Relaxed crystal structures

AgIn4AlSe8 (P-42m), relaxed in r2SCAN+rVV10:
{"group": "P-42m", "cell": {"a": 5.8, "c": 11.528}, "sites": [["Ag", "1a", 0, 0, 0], ["In", "4m", 0, 0.5, 0.2529], ["Al", "1b", 0.5, 0.5, 0.5], ["Se", "4n", 0.2425, 0.2425, 0.3994], ["Se", "4n", 0.2726, 0.2726, 0.8789]]}

BeIn2Se4 (I-42m), relaxed in r2SCAN+rVV10:
{"group": "I-42m", "cell": {"a": 5.784, "c": 10.74}, "sites": [["Be", "2a", 0, 0, 0], ["In", "4d", 0, 0.5, 0.25], ["Se", "8i", 0.2416, 0.2416, 0.1012]]}

BeIn2Se4 (I-4), relaxed in r2SCAN+rVV10:
{"group": "I-4", "cell": {"a": 5.561, "c": 11.376}, "sites": [["Be", "2a", 0, 0, 0], ["In", "2b", 0, 0, 0.5], ["In", "2c", 0, 0.5, 0.25], ["Se", "8g", 0.1985, 0.2475, 0.8755]]}

AgIn4AlSe8 (P2), relaxed in r2SCAN+rVV10:
{"group": "P2", "cell": {"a": 5.7, "b": 11.779, "c": 5.73, "beta": 90.1}, "sites": [["Ag", "1a", 0, 0, 0], ["In", "1d", 0.5, 0.493, 0.5], ["Al", "1b", 0, 0.2473, 0.5], ["In", "1c", 0.5, 0.2394, 0], ["In", "1b", 0, 0.7509, 0.5], ["In", "1c", 0.5, 0.7511, 0], ["Se", "2e", 0.2121, 0.3766, 0.2381], ["Se", "2e", 0.2236, 0.6059, 0.7781], ["Se", "2e", 0.2773, 0.8817, 0.2763], ["Se", "2e", 0.2539, 0.1242, 0.7093]]}
